Relaxed structures: R3m MoS2(0001) on P-3m1 HfS2(0001)

4 cells of MoS2(0001) on 3 of HfS2(0001), with [11-20] along [1-100]; the film is strained by −1.1% and −1.1% in the plane and +0.9% along its normal. The learned potential PET-MAD placed the film on the substrate, for up to three pairs of terminations. DFT then relaxed up to 6 Å on each side of the interface, with the rest of the substrate held and the rest of the film rigid, and the same atoms of each slab alone.

The interface (12 Hf, 16 Mo and 56 S atoms), relaxed in r2SCAN+rVV10:
84
Lattice="0 6.287 0 -5.4447 -3.1435 0 0 0 60.48" pbc="T T F"
S -1.817 1.04 7.495
S -3.631 4.183 7.495
S -0.002 4.183 7.495
Hf -3.635 -0.014 8.931
Hf -1.82 3.13 8.931
Hf -0.005 6.273 8.931
S -3.633 2.088 10.365
S -0.003 2.088 10.365
S -1.818 5.232 10.365
S -3.63 -2.096 13.376
S -1.815 1.048 13.376
S 0 4.191 13.376
Hf -3.63 0 14.812
Hf 0 0 14.812
Hf -1.815 3.143 14.812
S -1.815 -1.048 16.248
S -3.63 2.096 16.248
S 0 2.096 16.248
S -3.63 -2.096 19.261
S -1.815 1.048 19.261
S 0 4.191 19.261
Hf -3.63 0 20.697
Hf 0 0 20.697
Hf -1.815 3.143 20.697
S -1.815 -1.048 22.133
S -3.63 2.096 22.133
S 0 2.096 22.133
S -3.628 -2.078 25.124
S -1.809 1.071 25.121
S 0 4.213 25.124
Hf -5.443 -3.122 26.565
Hf -3.627 0.021 26.553
Hf -1.812 3.163 26.564
S -5.443 -1.027 28.001
S -1.816 -1.02 27.994
S -3.623 2.11 27.997
S -4.292 -0.262 31.278
S -1.578 1.304 31.274
S -4.303 2.884 31.283
S -1.573 4.441 31.285
Mo -3.389 -1.836 32.846
Mo -0.67 -0.267 32.845
Mo -3.391 1.31 32.844
Mo -0.665 2.874 32.844
S -4.295 -0.264 34.409
S -1.577 1.305 34.408
S -4.3 2.88 34.41
S -1.574 4.446 34.41
S -5.205 -1.835 37.508
S -2.483 -0.263 37.508
S -5.205 1.308 37.508
S -2.483 2.88 37.508
Mo -4.298 -0.263 39.072
Mo -1.576 1.309 39.072
Mo -4.298 2.881 39.072
Mo -1.576 4.452 39.072
S -5.205 -1.834 40.635
S -2.482 -0.262 40.635
S -5.205 1.309 40.635
S -2.482 2.881 40.635
S -3.39 -1.835 43.767
S -0.668 -0.263 43.767
S -3.39 1.308 43.767
S -0.668 2.88 43.767
Mo -5.206 -1.835 45.331
Mo -2.483 -0.263 45.331
Mo -5.206 1.309 45.331
Mo -2.483 2.881 45.331
S -3.39 -1.834 46.894
S -0.667 -0.262 46.894
S -3.39 1.309 46.894
S -0.667 2.881 46.894
S -4.301 -0.257 49.932
S -1.578 1.315 49.932
S -4.301 2.887 49.932
S -1.578 4.459 49.932
Mo -3.394 -1.83 51.495
Mo -0.672 -0.258 51.495
Mo -3.394 1.314 51.495
Mo -0.672 2.885 51.495
S -4.301 -0.257 53.058
S -1.578 1.315 53.058
S -4.301 2.887 53.058
S -1.578 4.458 53.058

The strained slab of R3m MoS2(0001) alone (16 Mo and 32 S atoms), relaxed in r2SCAN+rVV10:
48
Lattice="0 6.287 0 -5.4447 -3.1435 0 0 0 35.84" pbc="T T F"
S -4.298 -0.261 7.061
S -1.576 1.311 7.061
S -4.298 2.882 7.061
S -1.576 4.454 7.061
Mo -3.392 -1.834 8.624
Mo -0.67 -0.262 8.624
Mo -3.392 1.309 8.624
Mo -0.67 2.881 8.624
S -4.298 -0.262 10.186
S -1.577 1.311 10.186
S -4.299 2.882 10.186
S -1.576 4.454 10.186
S -5.204 -1.829 13.229
S -2.481 -0.257 13.229
S -5.204 1.315 13.229
S -2.481 2.887 13.229
Mo -4.297 -0.256 14.793
Mo -1.575 1.316 14.793
Mo -4.297 2.887 14.793
Mo -1.575 4.459 14.793
S -5.203 -1.827 16.356
S -2.481 -0.256 16.356
S -5.203 1.316 16.356
S -2.481 2.888 16.356
S -3.389 -1.829 19.488
S -0.666 -0.257 19.488
S -3.389 1.315 19.488
S -0.666 2.887 19.488
Mo -5.204 -1.828 21.052
Mo -2.482 -0.256 21.052
Mo -5.204 1.315 21.052
Mo -2.482 2.887 21.052
S -3.388 -1.827 22.615
S -0.666 -0.256 22.615
S -3.388 1.316 22.615
S -0.666 2.888 22.615
S -4.299 -0.25 25.654
S -1.577 1.322 25.654
S -4.299 2.894 25.654
S -1.577 4.465 25.654
Mo -3.393 -1.823 27.216
Mo -0.671 -0.251 27.216
Mo -3.393 1.32 27.216
Mo -0.671 2.892 27.216
S -4.299 -0.25 28.779
S -1.577 1.322 28.779
S -4.299 2.893 28.779
S -1.577 4.465 28.779
